Relaxed structures from a DFT study of HCN adsorbed on Ir(111) precovered with 5.8 CH per nm²

They can include metastable forms and reference structures, such as a clean host or a free molecule. Learned potentials proposed many of the starting structures, and made any amorphous part.

A slab (C7H7Ir96N), relaxed in rev-vdW-DF2 with the first 64 atoms held:
111
Lattice="10.9144 0 0 -5.4572 9.4522 0 0 0 27.5" pbc="T T F"
Ir 1.364 0.788 6
Ir 4.093 0.788 6
Ir 6.822 0.788 6
Ir 9.55 0.788 6
Ir 0 3.151 6
Ir 2.729 3.151 6
Ir 5.457 3.151 6
Ir 8.186 3.151 6
Ir -1.364 5.514 6
Ir 1.364 5.514 6
Ir 4.093 5.514 6
Ir 6.822 5.514 6
Ir -2.729 7.877 6
Ir 0 7.877 6
Ir 2.729 7.877 6
Ir 5.457 7.877 6
Ir 0 0 8.228
Ir 2.729 0 8.228
Ir 5.457 0 8.228
Ir 8.186 0 8.228
Ir -1.364 2.363 8.228
Ir 1.364 2.363 8.228
Ir 4.093 2.363 8.228
Ir 6.822 2.363 8.228
Ir -2.729 4.726 8.228
Ir 0 4.726 8.228
Ir 2.729 4.726 8.228
Ir 5.457 4.726 8.228
Ir -4.093 7.089 8.228
Ir -1.364 7.089 8.228
Ir 1.364 7.089 8.228
Ir 4.093 7.089 8.228
Ir 0 1.575 10.456
Ir 2.729 1.575 10.456
Ir 5.457 1.575 10.456
Ir 8.186 1.575 10.456
Ir -1.364 3.938 10.456
Ir 1.364 3.938 10.456
Ir 4.093 3.938 10.456
Ir 6.822 3.938 10.456
Ir -2.729 6.301 10.456
Ir 0 6.301 10.456
Ir 2.729 6.301 10.456
Ir 5.457 6.301 10.456
Ir -4.093 8.665 10.456
Ir -1.364 8.665 10.456
Ir 1.364 8.665 10.456
Ir 4.093 8.665 10.456
Ir 1.364 0.788 12.684
Ir 4.093 0.788 12.684
Ir 6.822 0.788 12.684
Ir 9.55 0.788 12.684
Ir 0 3.151 12.684
Ir 2.729 3.151 12.684
Ir 5.457 3.151 12.684
Ir 8.186 3.151 12.684
Ir -1.364 5.514 12.684
Ir 1.364 5.514 12.684
Ir 4.093 5.514 12.684
Ir 6.822 5.514 12.684
Ir -2.729 7.877 12.684
Ir 0 7.877 12.684
Ir 2.729 7.877 12.684
Ir 5.457 7.877 12.684
Ir 5.468 0.004 14.901
Ir 8.182 0 14.876
Ir -1.357 2.354 14.937
Ir 1.349 2.356 14.872
Ir 4.093 2.372 14.932
Ir 6.826 2.365 14.872
Ir -2.724 4.725 14.892
Ir -0.008 4.723 14.873
Ir 2.729 4.712 14.918
Ir 5.458 4.71 14.911
Ir -4.088 7.088 14.86
Ir -1.364 7.083 14.886
Ir 1.387 7.067 14.913
Ir 4.087 7.097 14.905
Ir -2.715 9.446 14.919
Ir 5.457 9.449 14.88
Ir 0.041 1.535 17.14
Ir 6.845 3.916 17.131
Ir -1.387 3.958 17.131
Ir -2.706 6.301 17.135
Ir 5.472 6.292 17.128
Ir -4.114 8.65 17.15
Ir 4.116 8.679 17.138
Ir 2.758 1.541 17.228
Ir 5.436 1.574 17.24
Ir 1.368 3.928 17.183
Ir 4.108 4.004 17.177
Ir 2.777 6.282 17.19
Ir -0.005 6.369 17.158
Ir 1.373 8.603 17.165
Ir -1.306 8.678 17.18
Ir 8.212 1.584 17.264
C 1.354 2.325 18.445
C -0.052 4.785 18.383
C -4.076 7.072 18.383
C 2.748 9.349 18.424
C 4.107 0.737 18.516
C 6.798 2.436 18.47
N 3.816 4.529 19.147
C 3.182 5.615 19.107
H 1.306 2.352 19.542
H -0.079 4.762 19.481
H 6.826 7.052 19.481
H 2.736 9.294 19.521
H 4.101 0.717 19.612
H 6.778 2.479 19.566
H 2.836 6.169 19.997

A slab (C7H7Ir96N), relaxed in rev-vdW-DF2 with the first 64 atoms held:
111
Lattice="10.9144 0 0 -5.4572 9.4522 0 0 0 27.5" pbc="T T F"
Ir 1.364 0.788 6
Ir 4.093 0.788 6
Ir 6.822 0.788 6
Ir 9.55 0.788 6
Ir 0 3.151 6
Ir 2.729 3.151 6
Ir 5.457 3.151 6
Ir 8.186 3.151 6
Ir -1.364 5.514 6
Ir 1.364 5.514 6
Ir 4.093 5.514 6
Ir 6.822 5.514 6
Ir -2.729 7.877 6
Ir 0 7.877 6
Ir 2.729 7.877 6
Ir 5.457 7.877 6
Ir 0 0 8.228
Ir 2.729 0 8.228
Ir 5.457 0 8.228
Ir 8.186 0 8.228
Ir -1.364 2.363 8.228
Ir 1.364 2.363 8.228
Ir 4.093 2.363 8.228
Ir 6.822 2.363 8.228
Ir -2.729 4.726 8.228
Ir 0 4.726 8.228
Ir 2.729 4.726 8.228
Ir 5.457 4.726 8.228
Ir -4.093 7.089 8.228
Ir -1.364 7.089 8.228
Ir 1.364 7.089 8.228
Ir 4.093 7.089 8.228
Ir 0 1.575 10.456
Ir 2.729 1.575 10.456
Ir 5.457 1.575 10.456
Ir 8.186 1.575 10.456
Ir -1.364 3.938 10.456
Ir 1.364 3.938 10.456
Ir 4.093 3.938 10.456
Ir 6.822 3.938 10.456
Ir -2.729 6.301 10.456
Ir 0 6.301 10.456
Ir 2.729 6.301 10.456
Ir 5.457 6.301 10.456
Ir -4.093 8.665 10.456
Ir -1.364 8.665 10.456
Ir 1.364 8.665 10.456
Ir 4.093 8.665 10.456
Ir 1.364 0.788 12.684
Ir 4.093 0.788 12.684
Ir 6.822 0.788 12.684
Ir 9.55 0.788 12.684
Ir 0 3.151 12.684
Ir 2.729 3.151 12.684
Ir 5.457 3.151 12.684
Ir 8.186 3.151 12.684
Ir -1.364 5.514 12.684
Ir 1.364 5.514 12.684
Ir 4.093 5.514 12.684
Ir 6.822 5.514 12.684
Ir -2.729 7.877 12.684
Ir 0 7.877 12.684
Ir 2.729 7.877 12.684
Ir 5.457 7.877 12.684
Ir 2.73 0.013 14.938
Ir 5.468 0 14.864
Ir 1.356 2.371 14.89
Ir 4.1 2.354 14.916
Ir 6.832 2.365 14.887
Ir 9.551 2.352 14.865
Ir 0.008 4.718 14.912
Ir 2.753 4.727 14.903
Ir 5.466 4.723 14.88
Ir 8.183 4.72 14.899
Ir -1.358 7.08 14.921
Ir 1.362 7.101 14.876
Ir 4.091 7.082 14.871
Ir 6.817 7.084 14.918
Ir 2.733 9.441 14.92
Ir 5.448 9.432 14.877
Ir 0 1.502 17.121
Ir 5.521 1.528 17.129
Ir 8.196 1.573 17.136
Ir 1.427 3.936 17.141
Ir 6.813 3.918 17.122
Ir 1.362 8.627 17.14
Ir 4.109 8.641 17.137
Ir 2.679 1.575 17.17
Ir -1.37 3.934 17.221
Ir 0.051 6.212 17.184
Ir 2.665 6.29 17.159
Ir 5.464 6.28 17.228
Ir -4.053 8.645 17.159
Ir 4.117 3.886 17.26
Ir -2.679 6.302 17.309
Ir -1.364 8.672 17.256
C 5.533 0.005 18.441
C 9.571 2.28 18.405
C 4.011 7.106 18.409
C 5.549 4.674 18.463
C -1.253 5.471 18.518
C -2.755 7.947 18.521
N 1.953 2.942 18.839
C 3.275 2.896 18.837
H 5.599 0.038 19.537
H 9.616 2.211 19.5
H 3.964 7.106 19.506
H 5.573 4.654 19.56
H -1.2 5.496 19.613
H -2.781 7.972 19.618
H 3.832 2.529 19.712

A slab (C7H7Ir96N), relaxed in rev-vdW-DF2 with the first 64 atoms held:
111
Lattice="10.9144 0 0 -5.4572 9.4522 0 0 0 27.5" pbc="T T F"
Ir 1.364 0.788 6
Ir 4.093 0.788 6
Ir 6.822 0.788 6
Ir 9.55 0.788 6
Ir 0 3.151 6
Ir 2.729 3.151 6
Ir 5.457 3.151 6
Ir 8.186 3.151 6
Ir -1.364 5.514 6
Ir 1.364 5.514 6
Ir 4.093 5.514 6
Ir 6.822 5.514 6
Ir -2.729 7.877 6
Ir 0 7.877 6
Ir 2.729 7.877 6
Ir 5.457 7.877 6
Ir 0 0 8.228
Ir 2.729 0 8.228
Ir 5.457 0 8.228
Ir 8.186 0 8.228
Ir -1.364 2.363 8.228
Ir 1.364 2.363 8.228
Ir 4.093 2.363 8.228
Ir 6.822 2.363 8.228
Ir -2.729 4.726 8.228
Ir 0 4.726 8.228
Ir 2.729 4.726 8.228
Ir 5.457 4.726 8.228
Ir -4.093 7.089 8.228
Ir -1.364 7.089 8.228
Ir 1.364 7.089 8.228
Ir 4.093 7.089 8.228
Ir 0 1.575 10.456
Ir 2.729 1.575 10.456
Ir 5.457 1.575 10.456
Ir 8.186 1.575 10.456
Ir -1.364 3.938 10.456
Ir 1.364 3.938 10.456
Ir 4.093 3.938 10.456
Ir 6.822 3.938 10.456
Ir -2.729 6.301 10.456
Ir 0 6.301 10.456
Ir 2.729 6.301 10.456
Ir 5.457 6.301 10.456
Ir -4.093 8.665 10.456
Ir -1.364 8.665 10.456
Ir 1.364 8.665 10.456
Ir 4.093 8.665 10.456
Ir 1.364 0.788 12.684
Ir 4.093 0.788 12.684
Ir 6.822 0.788 12.684
Ir 9.55 0.788 12.684
Ir 0 3.151 12.684
Ir 2.729 3.151 12.684
Ir 5.457 3.151 12.684
Ir 8.186 3.151 12.684
Ir -1.364 5.514 12.684
Ir 1.364 5.514 12.684
Ir 4.093 5.514 12.684
Ir 6.822 5.514 12.684
Ir -2.729 7.877 12.684
Ir 0 7.877 12.684
Ir 2.729 7.877 12.684
Ir 5.457 7.877 12.684
Ir -1.36 2.359 14.924
Ir 1.36 2.356 14.876
Ir 4.095 2.383 14.907
Ir 6.819 2.363 14.882
Ir -2.714 4.735 14.904
Ir -0.014 4.723 14.873
Ir 2.728 4.716 14.914
Ir 5.459 4.713 14.912
Ir -4.091 7.088 14.863
Ir -1.361 7.093 14.888
Ir 1.374 7.067 14.928
Ir 4.084 7.09 14.911
Ir -2.727 9.437 14.899
Ir 0.022 9.45 14.892
Ir 2.726 9.449 14.871
Ir 5.456 9.45 14.883
Ir 0.017 1.529 17.141
Ir -1.374 3.931 17.126
Ir 6.844 3.941 17.138
Ir 5.465 6.306 17.123
Ir 1.368 8.636 17.138
Ir -4.115 8.677 17.147
Ir 4.105 8.675 17.144
Ir 2.779 1.526 17.155
Ir 5.404 1.561 17.156
Ir 1.375 3.917 17.182
Ir 4.112 3.973 17.193
Ir -2.741 6.294 17.244
Ir 0.029 6.315 17.237
Ir 2.768 6.271 17.183
Ir -1.326 8.714 17.156
Ir 8.211 1.592 17.269
C 1.405 2.272 18.396
C 6.727 2.411 18.415
C -0.034 4.674 18.425
C 6.74 7.132 18.422
C -1.344 7.181 18.444
C 2.731 9.36 18.422
N 3.811 4.53 19.143
C 3.185 5.621 19.106
H 1.396 2.267 19.494
H 6.652 2.432 19.511
H -0.078 4.614 19.52
H -1.37 7.213 19.541
H 6.699 7.166 19.52
H 2.71 9.301 19.519
H 2.853 6.181 19.997

A slab (C7H7Ir96N), relaxed in rev-vdW-DF2 with the first 64 atoms held:
111
Lattice="10.9144 0 0 -5.4572 9.4522 0 0 0 27.5" pbc="T T F"
Ir 1.364 0.788 6
Ir 4.093 0.788 6
Ir 6.822 0.788 6
Ir 9.55 0.788 6
Ir 0 3.151 6
Ir 2.729 3.151 6
Ir 5.457 3.151 6
Ir 8.186 3.151 6
Ir -1.364 5.514 6
Ir 1.364 5.514 6
Ir 4.093 5.514 6
Ir 6.822 5.514 6
Ir -2.729 7.877 6
Ir 0 7.877 6
Ir 2.729 7.877 6
Ir 5.457 7.877 6
Ir 0 0 8.228
Ir 2.729 0 8.228
Ir 5.457 0 8.228
Ir 8.186 0 8.228
Ir -1.364 2.363 8.228
Ir 1.364 2.363 8.228
Ir 4.093 2.363 8.228
Ir 6.822 2.363 8.228
Ir -2.729 4.726 8.228
Ir 0 4.726 8.228
Ir 2.729 4.726 8.228
Ir 5.457 4.726 8.228
Ir -4.093 7.089 8.228
Ir -1.364 7.089 8.228
Ir 1.364 7.089 8.228
Ir 4.093 7.089 8.228
Ir 0 1.575 10.456
Ir 2.729 1.575 10.456
Ir 5.457 1.575 10.456
Ir 8.186 1.575 10.456
Ir -1.364 3.938 10.456
Ir 1.364 3.938 10.456
Ir 4.093 3.938 10.456
Ir 6.822 3.938 10.456
Ir -2.729 6.301 10.456
Ir 0 6.301 10.456
Ir 2.729 6.301 10.456
Ir 5.457 6.301 10.456
Ir -4.093 8.665 10.456
Ir -1.364 8.665 10.456
Ir 1.364 8.665 10.456
Ir 4.093 8.665 10.456
Ir 1.364 0.788 12.684
Ir 4.093 0.788 12.684
Ir 6.822 0.788 12.684
Ir 9.55 0.788 12.684
Ir 0 3.151 12.684
Ir 2.729 3.151 12.684
Ir 5.457 3.151 12.684
Ir 8.186 3.151 12.684
Ir -1.364 5.514 12.684
Ir 1.364 5.514 12.684
Ir 4.093 5.514 12.684
Ir 6.822 5.514 12.684
Ir -2.729 7.877 12.684
Ir 0 7.877 12.684
Ir 2.729 7.877 12.684
Ir 5.457 7.877 12.684
Ir 5.469 0.002 14.921
Ir 1.357 2.362 14.874
Ir 4.094 2.367 14.931
Ir 6.822 2.363 14.877
Ir 9.546 2.351 14.924
Ir -2.717 4.727 14.906
Ir -0.013 4.724 14.888
Ir 2.745 4.713 14.897
Ir 5.461 4.713 14.902
Ir -4.09 7.094 14.864
Ir -1.359 7.089 14.881
Ir 1.373 7.082 14.898
Ir 4.084 7.09 14.922
Ir -5.455 9.45 14.879
Ir -2.722 9.442 14.918
Ir 2.727 9.447 14.869
Ir 0.027 1.557 17.146
Ir -1.356 3.935 17.052
Ir 6.842 3.923 17.129
Ir 1.349 3.954 17.13
Ir 5.47 6.291 17.126
Ir 1.411 8.618 17.143
Ir -4.132 8.656 17.139
Ir 4.12 8.677 17.145
Ir 2.751 1.548 17.229
Ir 5.431 1.574 17.239
Ir 4.113 4.008 17.17
Ir -2.707 6.273 17.244
Ir 0.043 6.289 17.167
Ir 2.726 6.258 17.193
Ir -1.321 8.69 17.241
Ir 8.216 1.588 17.271
C 1.335 2.403 18.416
C 6.761 7.11 18.414
C 2.756 9.359 18.432
C 4.096 0.798 18.546
C 6.798 2.443 18.467
C -1.273 7.064 18.46
N 3.779 4.5 19.134
C 3.098 5.558 19.105
H 1.308 2.463 19.512
H 6.72 7.147 19.511
H 2.734 9.304 19.529
H 4.092 0.816 19.642
H 6.779 2.49 19.564
H -1.256 7.045 19.558
H 2.709 6.074 19.999

A slab (C7H7Ir96N), relaxed in rev-vdW-DF2 with the first 64 atoms held:
111
Lattice="10.9144 0 0 -5.4572 9.4522 0 0 0 27.5" pbc="T T F"
Ir 1.364 0.788 6
Ir 4.093 0.788 6
Ir 6.822 0.788 6
Ir 9.55 0.788 6
Ir 0 3.151 6
Ir 2.729 3.151 6
Ir 5.457 3.151 6
Ir 8.186 3.151 6
Ir -1.364 5.514 6
Ir 1.364 5.514 6
Ir 4.093 5.514 6
Ir 6.822 5.514 6
Ir -2.729 7.877 6
Ir 0 7.877 6
Ir 2.729 7.877 6
Ir 5.457 7.877 6
Ir 0 0 8.228
Ir 2.729 0 8.228
Ir 5.457 0 8.228
Ir 8.186 0 8.228
Ir -1.364 2.363 8.228
Ir 1.364 2.363 8.228
Ir 4.093 2.363 8.228
Ir 6.822 2.363 8.228
Ir -2.729 4.726 8.228
Ir 0 4.726 8.228
Ir 2.729 4.726 8.228
Ir 5.457 4.726 8.228
Ir -4.093 7.089 8.228
Ir -1.364 7.089 8.228
Ir 1.364 7.089 8.228
Ir 4.093 7.089 8.228
Ir 0 1.575 10.456
Ir 2.729 1.575 10.456
Ir 5.457 1.575 10.456
Ir 8.186 1.575 10.456
Ir -1.364 3.938 10.456
Ir 1.364 3.938 10.456
Ir 4.093 3.938 10.456
Ir 6.822 3.938 10.456
Ir -2.729 6.301 10.456
Ir 0 6.301 10.456
Ir 2.729 6.301 10.456
Ir 5.457 6.301 10.456
Ir -4.093 8.665 10.456
Ir -1.364 8.665 10.456
Ir 1.364 8.665 10.456
Ir 4.093 8.665 10.456
Ir 1.364 0.788 12.684
Ir 4.093 0.788 12.684
Ir 6.822 0.788 12.684
Ir 9.55 0.788 12.684
Ir 0 3.151 12.684
Ir 2.729 3.151 12.684
Ir 5.457 3.151 12.684
Ir 8.186 3.151 12.684
Ir -1.364 5.514 12.684
Ir 1.364 5.514 12.684
Ir 4.093 5.514 12.684
Ir 6.822 5.514 12.684
Ir -2.729 7.877 12.684
Ir 0 7.877 12.684
Ir 2.729 7.877 12.684
Ir 5.457 7.877 12.684
Ir 5.464 0.01 14.933
Ir 4.095 2.367 14.896
Ir 6.811 2.362 14.893
Ir 9.546 2.359 14.924
Ir -2.725 4.727 14.898
Ir -0.003 4.727 14.908
Ir 2.74 4.728 14.854
Ir 5.472 4.729 14.889
Ir -4.09 7.094 14.87
Ir -1.362 7.088 14.878
Ir 1.363 7.082 14.882
Ir 4.094 7.091 14.92
Ir -2.724 9.432 14.907
Ir 2.722 9.448 14.869
Ir 5.441 9.442 14.867
Ir 1.383 2.346 14.951
Ir 6.838 3.947 17.126
Ir 4.088 3.991 17.107
Ir -0.001 6.339 17.132
Ir 2.714 6.298 17.149
Ir 5.461 6.293 17.139
Ir 1.391 8.616 17.148
Ir -4.153 8.704 17.135
Ir 4.102 8.674 17.143
Ir 2.747 1.543 17.184
Ir 0.036 1.582 17.185
Ir 8.184 1.57 17.235
Ir -1.322 3.915 17.169
Ir 1.357 3.938 17.248
Ir -2.731 6.263 17.242
Ir 5.42 1.611 17.25
Ir -1.334 8.67 17.261
C 6.841 2.46 18.448
C 2.783 4.758 18.433
C 6.743 7.138 18.406
C 2.734 9.369 18.429
C -0.018 3.12 18.489
C -1.298 7.024 18.464
C 3.577 0.36 18.855
N 4.146 1.553 18.906
H 6.777 2.47 19.544
H 2.874 4.758 19.527
H 6.711 7.184 19.503
H 2.716 9.325 19.526
H -0.061 3.101 19.585
H -1.278 7.017 19.561
H -2.483 9.447 19.701
